Relaxed structures from a DFT study of interstitial H in amorphous In-Ga-Zn oxide (In:Ga:Zn = 1:3:2)

They can include metastable forms and reference structures, such as a clean host or a free molecule. Learned potentials proposed many of the starting structures, and made any amorphous part.

A periodic cell (Ga36HIn12O96Zn24, charge +1), relaxed in HSE06:
169
Lattice="12.8426 0 0 0 12.8426 0 0 0 12.8426" pbc="T T T"
In 2.189 3.11 0.138
O 8.285 11.761 0.062
O 3.961 8.608 0.272
Ga 10.074 12.095 0.301
O 7.103 1.379 0.369
Ga 5.97 2.848 0.365
Zn 10.191 7.756 0.371
O 6.33 9.825 0.43
In 8.879 2.611 0.533
Zn 0.119 5.841 0.485
In 3.523 6.437 0.492
Zn 12.065 2.829 0.715
O 7.306 4.094 0.668
O 0.798 12.069 0.703
O 10.457 3.849 0.919
O 1.597 7.016 0.98
O 2.266 1.313 1.257
O 4.426 3.01 1.287
O 0.701 4.126 1.321
In 7.353 6.104 1.338
O 9.748 9.404 1.288
In 4.439 10.497 1.292
Ga 7.129 12.624 1.325
O 11.368 6.561 1.359
Zn 0.643 8.513 1.467
Zn 7.808 9.495 1.706
O 5.339 12.478 1.885
O 10.774 11.994 1.971
Zn 4.121 1.2 2.053
Ga 10.532 5.155 2.233
O 4.198 5.779 2.306
O 7.024 7.81 2.378
Ga 1.087 11.297 2.379
O 8.977 1.541 2.469
O 12.668 9.906 2.461
Ga 10.849 10.167 2.493
O 2.662 10.395 2.479
O 11.948 1.923 2.677
O 7.766 11.488 2.659
Zn 1.062 1.601 2.779
O 8.818 5.494 2.766
Ga 10.608 0.738 2.941
Zn 5.081 4.052 2.933
Zn 0.651 4.832 3.14
O 6.304 2.452 3.334
O 5.13 9.762 3.279
O 1.172 12.641 3.618
Zn 6.023 11.429 3.694
O 11.54 4.73 3.769
Ga 3.299 6.154 3.837
O 1.487 6.426 3.829
O 3.492 1.704 3.87
Ga 8.056 2.204 3.93
Zn 5.903 7.948 3.887
O 1.134 3.14 4.055
O 6.318 5.265 4.238
O 10.135 10.039 4.156
Zn 8.917 11.597 4.354
Zn 12.062 2.957 4.548
Ga 8.152 5.205 4.492
In 3.388 9.758 4.454
O 10.252 0.183 4.615
O 3.758 4.479 4.588
Ga 2.641 0.125 4.701
O 4.48 12.303 4.7
O 3.99 7.603 4.754
In 5.427 1.325 4.897
O 8.875 3.539 4.879
O 11.833 7.559 4.913
Ga 0.817 7.62 5.089
O 1.421 9.35 5.087
Ga 2.636 3.052 5.186
O 7.237 11.39 5.316
Zn 11.016 5.846 5.353
O 7.517 1.314 5.495
O 6.958 8.298 5.549
Ga 10.874 9.007 5.451
O 9.127 6.315 5.605
Ga 5.395 4.62 5.759
O 2.489 11.481 5.902
O 2.281 1.337 6.047
O 4.916 2.841 6.241
Ga 6.527 9.929 6.203
O 4.691 10.011 6.219
Zn 11.129 0.295 6.334
Ga 0.816 10.761 6.382
O 12.038 2.246 6.456
Ga 8.328 7.636 6.585
O 11.993 9.891 6.59
O 1.53 6.965 6.658
Zn 3.506 7.249 6.692
Ga 4.193 11.72 6.749
Zn 8.14 3.009 6.764
O 1.849 3.682 6.838
O 7.013 4.611 6.786
O 9.628 8.897 6.822
O 12.003 5.105 6.854
O 5.396 0.256 7.03
O 12.808 12.387 7.015
O 4.539 5.639 7.075
In 7.591 12.683 7.12
Ga 1.044 1.995 7.221
O 9.616 12.34 7.305
Ga 11.389 3.577 7.676
Zn 10.153 10.588 7.715
Ga 5.334 1.926 7.846
Ga 0.576 5.865 7.794
O 7.168 10.574 7.802
O 9.593 3.48 8.029
Zn 3.268 4.371 8.057
O 7.163 1.836 8.214
O 1.218 10.162 8.169
O 7.485 7.5 8.251
Zn 12.505 8.95 8.308
In 6.402 5.714 8.364
O 3.761 8.265 8.375
O 3.825 11.417 8.555
Ga 2.915 9.842 8.696
O 12.445 7.146 8.837
O 1.044 1.361 8.937
O 4.152 2.841 8.887
O 1.868 5.336 9.014
In 0.038 12.24 9.095
O 12.195 3.664 9.286
O 11.432 10.37 9.267
In 7.03 9.267 9.362
Ga 9.178 4.075 9.713
O 4.851 5.651 9.728
Ga 4.221 7.339 9.889
O 11.518 0.853 9.96
O 7.57 5.058 10.044
O 5.37 0.759 10.161
Zn 7.198 1.541 10.188
Ga 12.812 2.241 10.216
O 10.135 5.556 10.24
O 8.51 0.048 10.293
Ga 11.64 6.577 10.387
O 8.744 9.905 10.48
Ga 4.279 2.176 10.581
O 5.713 8.204 10.591
O 2.848 10.117 10.558
O 6.27 10.858 10.572
In 4.476 11.778 10.562
H 2.122 10.815 10.671
Ga 9.949 1.069 10.791
Ga 1.815 5.686 10.784
Ga 10.542 9.734 10.756
O 8.923 2.653 10.877
O 1.061 11.929 10.923
Zn 8.636 6.408 11.049
O 2.807 7.24 11.028
Ga 7.866 11.414 11.158
Zn 5.883 5.066 11.278
O 10.854 8.025 11.285
O 5.608 3.155 11.425
O 0.111 5.835 11.402
O 2.869 1.622 11.553
O 0.314 2.427 12.002
Zn 2.34 8.845 12.02
O 11.087 11.072 11.977
O 2.857 4.808 12.053
Ga 0.091 11.021 12.216
Ga 5.727 8.323 12.454
O 0.581 9.32 12.489
O 3.65 11.825 12.502
Ga 2.192 0.135 12.557
O 10.228 1.032 12.65
O 5.642 6.424 12.72
O 8.393 7.144 12.694

A periodic cell (Ga36HIn12O96Zn24, charge -1), relaxed in r2SCAN:
169
Lattice="12.8426 0 0 0 12.8426 0 0 0 12.8426" pbc="T T T"
In 2.217 3.156 0.146
O 8.332 11.829 0.089
Ga 10.148 12.119 0.231
O 7.063 1.379 0.315
Ga 5.942 2.87 0.34
O 3.995 8.657 0.336
Zn 10.142 7.672 0.44
O 6.372 9.905 0.427
In 8.848 2.605 0.466
Zn 0.115 5.85 0.485
In 3.479 6.528 0.495
Zn 12.063 2.855 0.651
O 7.286 4.085 0.709
O 0.73 12.076 0.77
O 10.429 3.834 0.877
O 1.556 6.986 1.114
O 2.233 1.324 1.247
O 4.4 3.023 1.281
O 0.691 4.125 1.331
O 9.74 9.386 1.254
In 4.452 10.548 1.332
In 7.278 6.093 1.377
O 11.356 6.521 1.375
Zn 0.698 8.576 1.39
Ga 7.181 12.677 1.374
Zn 7.814 9.53 1.725
O 10.769 11.988 1.937
O 5.382 12.528 1.947
Zn 4.096 1.19 2.005
Ga 10.508 5.113 2.209
O 4.191 5.804 2.309
O 8.927 1.471 2.419
O 6.985 7.85 2.376
Ga 10.854 10.158 2.449
Ga 1.069 11.297 2.401
O 12.667 9.876 2.459
O 2.667 10.425 2.527
O 11.909 1.943 2.619
Zn 1.01 1.588 2.742
O 7.774 11.469 2.684
O 8.802 5.495 2.752
Ga 10.605 0.726 2.917
Zn 5.061 4.067 2.904
Zn 0.644 4.825 3.134
O 6.322 2.502 3.298
O 5.137 9.78 3.326
O 1.147 12.661 3.637
O 11.524 4.712 3.729
Zn 6.042 11.441 3.741
O 3.495 1.709 3.818
Ga 8.068 2.213 3.894
Ga 3.297 6.154 3.853
O 1.483 6.357 3.906
Zn 5.881 7.95 3.909
O 1.099 3.1 4.047
O 10.13 10.053 4.116
O 6.303 5.287 4.216
Zn 8.941 11.61 4.35
Ga 8.134 5.198 4.473
In 3.388 9.738 4.511
O 10.265 0.193 4.609
Zn 12.02 2.974 4.559
O 3.762 4.451 4.57
Ga 2.66 0.124 4.665
O 4.518 12.332 4.727
In 5.425 1.364 4.849
O 3.998 7.582 4.804
O 8.889 3.54 4.859
O 11.835 7.605 4.876
Ga 0.813 7.576 5.144
O 1.436 9.293 5.118
Ga 2.604 3.057 5.176
Zn 10.999 5.899 5.258
Ga 10.935 9.09 5.432
O 7.283 11.414 5.35
O 7.521 1.351 5.467
O 6.979 8.309 5.527
O 9.12 6.288 5.568
Ga 5.391 4.625 5.751
O 2.534 11.439 5.836
O 2.424 1.329 6.056
O 4.974 2.84 6.243
Ga 6.608 9.936 6.241
Zn 11.195 0.188 6.338
O 4.79 10.07 6.292
O 11.966 2.227 6.419
Ga 0.859 10.813 6.441
Ga 8.328 7.59 6.562
O 12.01 10.014 6.573
Zn 8.119 3.067 6.75
O 11.959 5.064 6.675
O 1.436 6.873 6.731
O 9.666 8.815 6.749
O 1.772 3.637 6.811
O 7.011 4.683 6.785
Zn 3.389 7.18 6.763
Ga 4.201 11.767 6.757
O 0.184 12.613 6.882
O 5.469 0.246 7.076
Ga 0.986 1.815 7.11
O 4.481 5.587 7.062
In 7.641 12.774 7.105
O 9.646 12.322 7.294
Ga 11.334 3.594 7.59
Zn 9.664 10.484 7.733
O 7.488 10.488 7.808
Ga 5.36 1.93 7.857
Ga 0.488 5.649 7.85
O 9.561 3.505 8.043
Zn 3.197 4.312 8.019
Zn 12.516 8.788 8.139
O 1.253 9.934 8.093
O 7.2 1.882 8.23
O 7.491 7.506 8.232
O 3.857 8.275 8.293
In 6.287 5.782 8.369
O 3.64 11.559 8.514
Ga 2.947 9.854 8.697
O 12.336 7.022 8.799
O 1.056 1.585 8.939
O 4.199 2.892 8.879
O 1.936 5.372 9.022
O 12.361 4.046 9.05
O 11.046 9.89 9.172
H 11.585 10.754 9.23
In 0.022 12.536 9.214
In 7.047 9.25 9.419
Ga 9.048 4.069 9.714
O 11.394 1.429 9.757
O 4.763 5.821 9.757
O 7.489 5.094 10.031
Ga 4.199 7.583 9.969
Ga 12.832 2.607 10.116
O 5.346 0.757 10.157
Zn 7.167 1.481 10.213
O 8.562 0.029 10.285
O 10.089 5.44 10.381
Ga 11.618 6.463 10.39
O 6.292 10.961 10.448
O 3.475 9.793 10.456
Ga 4.283 2.203 10.572
In 4.39 11.736 10.557
Ga 9.941 1.168 10.742
O 5.856 8.139 10.681
O 8.672 9.832 10.697
Ga 1.88 5.731 10.786
O 8.776 2.666 10.921
Ga 10.457 9.574 10.93
Zn 8.562 6.355 11.114
O 2.804 7.296 11.142
O 1.208 12.214 11.082
Ga 7.843 11.434 11.21
Zn 5.729 5.143 11.272
O 5.596 3.218 11.408
O 0.15 5.809 11.405
O 10.861 7.882 11.393
O 2.922 1.687 11.602
O 0.32 2.658 11.907
Zn 2.48 9.111 11.921
O 11.135 11.035 11.919
O 2.916 4.849 12.066
Ga 0.186 11.098 12.134
O 0.693 9.387 12.419
Ga 2.182 0.146 12.541
Ga 5.778 8.346 12.53
O 10.305 1.062 12.59
O 3.664 11.823 12.566
O 8.335 7.149 12.735
O 5.619 6.435 12.776

A periodic cell (Ga36HIn12O96Zn24, charge -1), relaxed in HSE06:
169
Lattice="12.8426 0 0 0 12.8426 0 0 0 12.8426" pbc="T T T"
In 2.207 3.162 0.12
O 8.301 11.815 0.064
Ga 10.112 12.114 0.233
Ga 5.95 2.875 0.347
O 3.973 8.655 0.328
O 7.067 1.384 0.364
Zn 10.156 7.68 0.449
In 8.843 2.602 0.5
Zn 0.126 5.864 0.493
In 3.474 6.531 0.511
O 6.342 9.885 0.454
Zn 12.074 2.873 0.655
O 7.291 4.093 0.702
O 0.742 12.077 0.788
O 10.426 3.827 0.88
O 1.561 7.01 1.111
O 2.227 1.343 1.222
O 4.409 3.025 1.278
O 0.7 4.133 1.329
O 9.739 9.387 1.269
In 4.426 10.536 1.331
Ga 7.122 12.632 1.334
In 7.295 6.097 1.371
O 11.348 6.503 1.377
Zn 0.727 8.615 1.38
Zn 7.807 9.506 1.725
O 10.739 11.995 1.933
O 5.342 12.505 1.922
Zn 4.083 1.2 1.99
Ga 10.504 5.102 2.213
O 4.173 5.806 2.318
O 8.971 1.54 2.444
O 7.002 7.826 2.399
Ga 10.856 10.171 2.45
Ga 1.077 11.296 2.408
O 12.663 9.892 2.459
O 2.655 10.392 2.521
O 11.93 1.932 2.619
Zn 1.028 1.584 2.743
O 7.75 11.488 2.669
O 8.794 5.467 2.756
Ga 10.611 0.737 2.912
Zn 5.04 4.068 2.91
Zn 0.637 4.816 3.142
O 6.321 2.52 3.291
O 5.117 9.77 3.327
O 1.185 12.659 3.628
O 11.514 4.704 3.736
Zn 6.034 11.422 3.744
O 3.494 1.705 3.809
Ga 8.059 2.224 3.895
Ga 3.29 6.146 3.866
O 1.481 6.352 3.91
Zn 5.879 7.942 3.918
O 1.105 3.097 4.05
O 10.141 10.055 4.114
O 6.296 5.29 4.242
Zn 8.939 11.609 4.327
Ga 8.125 5.202 4.476
In 3.385 9.719 4.513
O 10.27 0.185 4.592
Zn 12.033 2.966 4.562
O 3.755 4.446 4.582
Ga 2.678 0.121 4.67
O 4.538 12.352 4.732
In 5.419 1.382 4.818
O 3.99 7.571 4.811
O 8.846 3.541 4.893
O 11.84 7.607 4.896
Ga 0.818 7.572 5.149
O 1.444 9.283 5.11
Ga 2.596 3.052 5.185
Zn 11.001 5.901 5.27
O 7.292 11.378 5.342
O 7.495 1.306 5.414
Ga 10.943 9.098 5.431
O 6.973 8.296 5.543
O 9.113 6.284 5.573
Ga 5.388 4.628 5.766
O 2.552 11.428 5.824
O 2.441 1.321 6.053
O 4.99 2.834 6.227
Ga 6.607 9.922 6.245
Zn 11.19 0.172 6.327
O 4.795 10.072 6.277
O 11.962 2.232 6.422
Ga 0.869 10.825 6.441
Ga 8.333 7.591 6.564
O 12.025 10.016 6.563
O 11.959 5.072 6.692
O 1.437 6.857 6.73
O 9.663 8.821 6.733
Zn 8.134 3.1 6.776
O 1.773 3.599 6.817
O 6.996 4.686 6.814
Zn 3.388 7.164 6.779
Ga 4.214 11.764 6.751
O 0.196 12.626 6.818
In 7.634 12.771 7.048
O 5.484 0.231 7.092
Ga 0.978 1.759 7.098
O 4.477 5.569 7.082
O 9.62 12.314 7.265
Ga 11.352 3.594 7.599
Zn 9.64 10.481 7.738
Ga 5.374 1.928 7.827
O 7.478 10.467 7.81
Ga 0.484 5.657 7.868
Zn 3.185 4.277 8.027
O 9.58 3.524 8.063
Zn 12.524 8.809 8.145
O 1.283 9.916 8.06
O 7.211 1.873 8.194
O 7.491 7.506 8.234
O 3.872 8.278 8.295
In 6.295 5.786 8.381
O 3.667 11.552 8.509
Ga 2.962 9.858 8.688
O 12.347 7.037 8.811
O 1.022 1.561 8.927
O 4.224 2.863 8.877
O 12.382 4.052 9.049
O 1.939 5.364 9.03
O 11.033 9.886 9.162
H 11.565 10.749 9.204
In 12.813 12.527 9.236
In 7.046 9.243 9.419
Ga 9.064 4.078 9.73
O 11.372 1.478 9.777
O 4.789 5.829 9.764
O 7.509 5.109 10.037
Ga 4.205 7.578 9.962
Ga 12.835 2.606 10.108
O 5.372 0.743 10.206
Zn 7.188 1.47 10.17
O 8.581 0.032 10.282
O 10.112 5.443 10.388
Ga 11.626 6.482 10.397
O 3.466 9.811 10.448
O 6.296 10.946 10.447
Ga 4.309 2.192 10.575
In 4.405 11.726 10.553
O 5.848 8.154 10.681
O 8.677 9.832 10.674
Ga 9.935 1.188 10.759
Ga 1.879 5.743 10.787
O 8.762 2.672 10.919
Ga 10.461 9.587 10.921
Zn 8.591 6.36 11.118
O 2.808 7.302 11.121
O 1.181 12.256 11.112
Ga 7.853 11.436 11.173
Zn 5.746 5.149 11.282
O 5.586 3.23 11.425
O 0.158 5.841 11.409
O 10.853 7.897 11.389
O 2.934 1.7 11.595
O 0.323 2.687 11.897
Zn 2.467 9.108 11.894
O 11.121 11.032 11.94
O 2.896 4.874 12.087
Ga 0.174 11.128 12.148
O 0.691 9.419 12.414
Ga 2.19 0.153 12.534
Ga 5.746 8.35 12.525
O 10.268 1.054 12.601
O 3.663 11.82 12.551
O 8.356 7.132 12.747
O 5.617 6.45 12.789

A periodic cell (Ga36HIn12O96Zn24, charge -1), relaxed in r2SCAN:
169
Lattice="12.8426 0 0 0 12.8426 0 0 0 12.8426" pbc="T T T"
O 8.371 11.841 0.025
In 2.129 3.096 0.123
Ga 10.227 12.154 0.083
O 7.072 1.355 0.305
Ga 5.94 2.824 0.326
Zn 10.12 7.732 0.368
O 4.057 8.585 0.352
In 8.859 2.61 0.473
Zn 0.082 5.795 0.483
In 3.487 6.461 0.458
O 6.38 9.861 0.471
Zn 11.945 2.75 0.622
O 7.272 4.061 0.671
O 0.792 12.018 0.734
O 10.412 3.89 0.891
O 2.227 1.283 1.238
O 1.567 6.871 1.156
O 4.405 2.978 1.265
O 0.621 4.058 1.312
O 11.341 6.559 1.329
In 4.468 10.496 1.322
Ga 7.191 12.611 1.307
In 7.291 6.057 1.36
Zn 0.693 8.468 1.424
O 9.66 9.234 1.465
Zn 7.774 9.495 1.798
O 10.737 11.997 1.874
O 5.364 12.49 1.883
Zn 4.087 1.166 2.023
Ga 10.503 5.163 2.213
O 4.165 5.75 2.286
O 8.905 1.516 2.446
O 6.904 7.791 2.355
O 12.663 9.858 2.403
Ga 10.838 10.186 2.428
Ga 1.074 11.262 2.4
O 2.671 10.394 2.519
Zn 0.994 1.589 2.725
O 11.887 1.918 2.652
O 7.771 11.482 2.686
O 8.793 5.512 2.775
Ga 10.554 0.703 2.878
Zn 5.053 4.038 2.9
Zn 0.63 4.827 3.096
O 5.15 9.776 3.33
O 6.298 2.492 3.365
O 1.122 12.643 3.616
O 11.517 4.732 3.742
Zn 6.033 11.458 3.715
O 3.479 1.702 3.847
Ga 3.262 6.149 3.809
Ga 8.061 2.206 3.944
O 1.447 6.364 3.913
Zn 5.859 7.919 3.916
O 1.097 3.119 4.027
O 6.293 5.304 4.213
O 10.231 10.166 4.167
Zn 8.919 11.623 4.41
Zn 12.009 2.939 4.498
Ga 8.124 5.223 4.509
In 3.378 9.765 4.488
O 10.237 0.244 4.604
O 3.744 4.468 4.559
Ga 2.605 0.139 4.681
O 4.451 12.303 4.702
O 3.956 7.59 4.754
In 5.426 1.32 4.903
O 8.874 3.561 4.888
O 11.799 7.599 4.883
Ga 0.779 7.605 5.128
O 1.402 9.332 5.123
Ga 2.607 3.064 5.153
Zn 10.988 5.879 5.284
O 7.232 11.425 5.352
O 7.527 1.335 5.531
Ga 10.88 9.066 5.456
O 9.115 6.361 5.581
O 6.927 8.322 5.561
Ga 5.379 4.621 5.731
O 2.45 11.495 5.886
O 2.263 1.359 6.041
O 4.895 2.852 6.237
Ga 6.506 9.96 6.234
Zn 11.138 0.291 6.327
O 4.667 10.048 6.255
O 12.012 2.244 6.427
Ga 0.825 10.734 6.458
Ga 8.323 7.671 6.585
O 1.458 6.954 6.712
Zn 3.432 7.212 6.698
O 12.001 9.86 6.674
Zn 8.082 3.034 6.771
O 1.821 3.735 6.811
O 7.009 4.681 6.752
O 11.948 5.111 6.767
O 9.595 8.968 6.799
Ga 4.148 11.765 6.758
O 5.392 0.277 7.028
O 4.506 5.622 7.041
O 12.802 12.376 7.067
Ga 1.026 2.05 7.208
In 7.598 12.711 7.237
O 9.639 12.309 7.294
Ga 11.328 3.596 7.611
Ga 0.509 5.782 7.816
O 7.123 10.601 7.845
Zn 10.237 10.589 7.792
Ga 5.281 1.941 7.859
O 9.555 3.471 8.038
Zn 3.248 4.421 8.057
O 7.103 1.94 8.233
O 1.269 10.08 8.216
O 7.524 7.516 8.262
O 3.838 8.229 8.289
In 6.334 5.781 8.351
Zn 12.561 8.904 8.396
O 3.677 11.534 8.534
Ga 3.003 9.829 8.695
O 12.358 7.086 8.838
O 1.071 1.452 8.934
O 4.091 2.878 8.883
O 1.872 5.38 9.016
O 12.299 3.838 9.129
In 0.04 12.337 9.16
In 7.094 9.284 9.426
O 11.509 10.374 9.36
Ga 9.099 4.034 9.733
O 4.782 5.78 9.721
O 11.453 1.079 9.757
O 7.499 5.032 10.021
Ga 4.254 7.563 9.974
O 8.318 0.18 10.095
O 5.278 0.732 10.099
Ga 12.779 2.387 10.135
Zn 7.068 1.67 10.249
O 10.077 5.482 10.325
Ga 11.598 6.502 10.409
O 3.584 9.71 10.435
O 8.835 9.996 10.448
Ga 4.2 2.142 10.554
O 6.335 10.874 10.625
In 4.47 11.686 10.552
Ga 9.921 0.973 10.747
O 5.937 8.078 10.676
Ga 1.852 5.716 10.787
Ga 10.599 9.712 10.844
O 8.892 2.632 10.925
O 0.989 12.04 11.001
Zn 8.536 6.379 11.056
Ga 7.938 11.534 11.098
H 10.234 12.183 11.149
Zn 5.758 5.075 11.236
O 2.858 7.23 11.151
O 10.803 7.951 11.294
O 5.606 3.116 11.357
O 0.127 5.82 11.405
O 2.828 1.599 11.564
O 0.266 2.523 11.918
Zn 2.609 9.084 11.93
O 2.874 4.761 12.027
Ga 0.206 10.901 12.232
O 11.233 10.621 12.361
Ga 2.136 0.081 12.509
Ga 5.856 8.283 12.543
O 0.84 9.241 12.456
O 3.576 11.725 12.495
O 10.375 1.197 12.691
O 5.619 6.355 12.745
O 8.286 7.171 12.685

A periodic cell (Ga36HIn12O96Zn24, charge -1), relaxed in HSE06:
169
Lattice="12.8426 0 0 0 12.8426 0 0 0 12.8426" pbc="T T T"
O 8.344 11.823 0.014
In 2.103 3.1 0.105
Ga 10.195 12.145 0.088
O 7.079 1.359 0.346
Ga 5.95 2.827 0.332
O 4.035 8.583 0.344
Zn 10.138 7.731 0.376
In 8.854 2.605 0.503
Zn 0.092 5.81 0.485
In 3.488 6.456 0.467
O 6.354 9.841 0.479
Zn 11.946 2.765 0.641
O 7.276 4.067 0.673
O 0.816 12.024 0.728
O 10.403 3.878 0.907
O 1.576 6.892 1.142
O 2.227 1.302 1.22
O 4.425 2.977 1.273
O 0.622 4.068 1.313
In 7.307 6.065 1.348
O 11.338 6.541 1.337
In 4.451 10.487 1.317
Ga 7.151 12.58 1.282
Zn 0.727 8.502 1.414
O 9.671 9.247 1.454
Zn 7.776 9.475 1.781
O 10.719 12.001 1.873
O 5.337 12.47 1.862
Zn 4.082 1.177 2.023
Ga 10.498 5.156 2.22
O 4.159 5.752 2.289
O 6.924 7.774 2.368
O 12.667 9.879 2.397
Ga 10.843 10.193 2.425
Ga 1.085 11.271 2.393
O 8.937 1.557 2.476
O 2.664 10.373 2.512
Zn 1.013 1.592 2.728
O 11.902 1.905 2.659
O 7.752 11.489 2.674
O 8.788 5.502 2.776
Ga 10.558 0.706 2.882
Zn 5.046 4.035 2.911
Zn 0.622 4.828 3.106
O 5.131 9.772 3.322
O 6.295 2.48 3.377
O 1.151 12.645 3.603
Zn 6.022 11.447 3.709
O 11.508 4.729 3.752
Ga 3.266 6.144 3.815
O 3.476 1.703 3.852
O 1.454 6.37 3.906
Zn 5.863 7.927 3.915
Ga 8.052 2.21 3.955
O 1.101 3.125 4.029
O 6.291 5.29 4.234
O 10.231 10.146 4.157
Zn 8.918 11.611 4.386
Zn 12.018 2.937 4.498
Ga 8.12 5.223 4.506
In 3.374 9.753 4.482
O 10.253 0.218 4.599
O 3.742 4.467 4.566
Ga 2.613 0.141 4.686
O 4.458 12.32 4.7
O 3.955 7.587 4.752
In 5.422 1.327 4.906
O 8.851 3.563 4.903
O 11.811 7.598 4.902
Ga 0.791 7.603 5.127
O 1.414 9.328 5.127
Ga 2.605 3.061 5.154
Zn 10.988 5.883 5.3
O 7.234 11.415 5.342
O 7.518 1.324 5.528
Ga 10.89 9.068 5.454
O 9.106 6.355 5.586
O 6.935 8.332 5.558
Ga 5.378 4.618 5.747
O 2.453 11.496 5.882
O 2.249 1.357 6.035
O 4.896 2.846 6.236
Ga 6.502 9.961 6.228
O 4.668 10.053 6.232
Zn 11.132 0.284 6.332
O 12.013 2.248 6.436
Ga 0.835 10.734 6.469
Ga 8.326 7.678 6.579
O 1.468 6.942 6.704
Zn 3.443 7.205 6.701
O 12.006 9.868 6.664
Zn 8.083 3.04 6.784
O 1.829 3.718 6.811
O 6.994 4.672 6.78
O 11.953 5.115 6.787
O 9.607 8.961 6.793
Ga 4.151 11.76 6.752
O 5.388 0.273 7.027
O 4.507 5.613 7.053
O 12.796 12.363 7.09
Ga 1.023 2.048 7.208
In 7.591 12.704 7.202
O 9.622 12.309 7.295
Ga 11.332 3.6 7.62
Ga 5.284 1.937 7.85
Ga 0.511 5.803 7.822
O 7.112 10.6 7.836
Zn 10.234 10.591 7.788
O 9.562 3.478 8.047
Zn 3.244 4.405 8.061
O 7.099 1.92 8.223
O 7.512 7.527 8.25
O 1.288 10.057 8.201
O 3.852 8.232 8.287
In 6.346 5.785 8.357
Zn 12.559 8.921 8.394
O 3.697 11.521 8.528
Ga 3.014 9.826 8.693
O 12.369 7.099 8.843
O 1.047 1.453 8.931
O 4.103 2.862 8.887
O 1.862 5.366 9.021
O 12.284 3.822 9.144
In 0.021 12.354 9.171
In 7.091 9.29 9.415
O 11.507 10.38 9.359
Ga 9.112 4.041 9.74
O 4.807 5.782 9.72
O 11.447 1.064 9.794
O 7.517 5.048 10.022
Ga 4.262 7.553 9.962
O 8.319 0.189 10.109
O 5.276 0.722 10.13
Ga 12.766 2.38 10.143
Zn 7.068 1.666 10.233
O 10.096 5.489 10.313
Ga 11.605 6.518 10.409
O 3.578 9.719 10.431
O 8.836 9.991 10.425
In 4.482 11.673 10.546
Ga 4.209 2.136 10.561
O 6.345 10.871 10.614
O 5.93 8.095 10.666
Ga 9.906 0.983 10.767
Ga 1.851 5.72 10.787
Ga 10.598 9.725 10.842
O 8.89 2.643 10.923
O 0.977 12.052 10.995
Zn 8.566 6.387 11.051
O 2.869 7.223 11.131
Ga 7.949 11.529 11.078
H 10.197 12.162 11.149
Zn 5.779 5.075 11.237
O 10.803 7.963 11.287
O 5.602 3.116 11.369
O 0.132 5.845 11.404
O 2.817 1.615 11.553
O 0.251 2.532 11.922
Zn 2.596 9.063 11.905
O 2.852 4.772 12.045
Ga 0.204 10.922 12.232
O 11.235 10.641 12.348
O 0.839 9.266 12.448
Ga 2.149 0.088 12.497
Ga 5.819 8.289 12.526
O 3.582 11.734 12.478
O 10.337 1.184 12.695
O 5.62 6.37 12.745
O 8.319 7.143 12.695
